Relaxed crystal structures

CaV4O8 (Cm), relaxed in r2SCAN+U:
{"group": "Cm", "cell": {"a": 13.372, "b": 3.05, "c": 9.627, "beta": 132.2}, "sites": [["Ca", "2a", 0, 0, 0], ["V", "2a", 0.0711, 0, 0.7315], ["V", "2a", 0.2614, 0, 0.4063], ["V", "2a", 0.576, 0, 0.421], ["V", "2a", 0.7708, 0, 0.0886], ["O", "2a", 0.2099, 0, 0.5372], ["O", "2a", 0.2714, 0, 0.9575], ["O", "2a", 0.2433, 0, 0.1955], ["O", "2a", 0.5843, 0, 0.6204], ["O", "2a", 0.5657, 0, 0.8818], ["O", "2a", 0.6105, 0, 0.247], ["O", "2a", 0.8758, 0, 0.529], ["O", "2a", 0.9507, 0, 0.282]]}
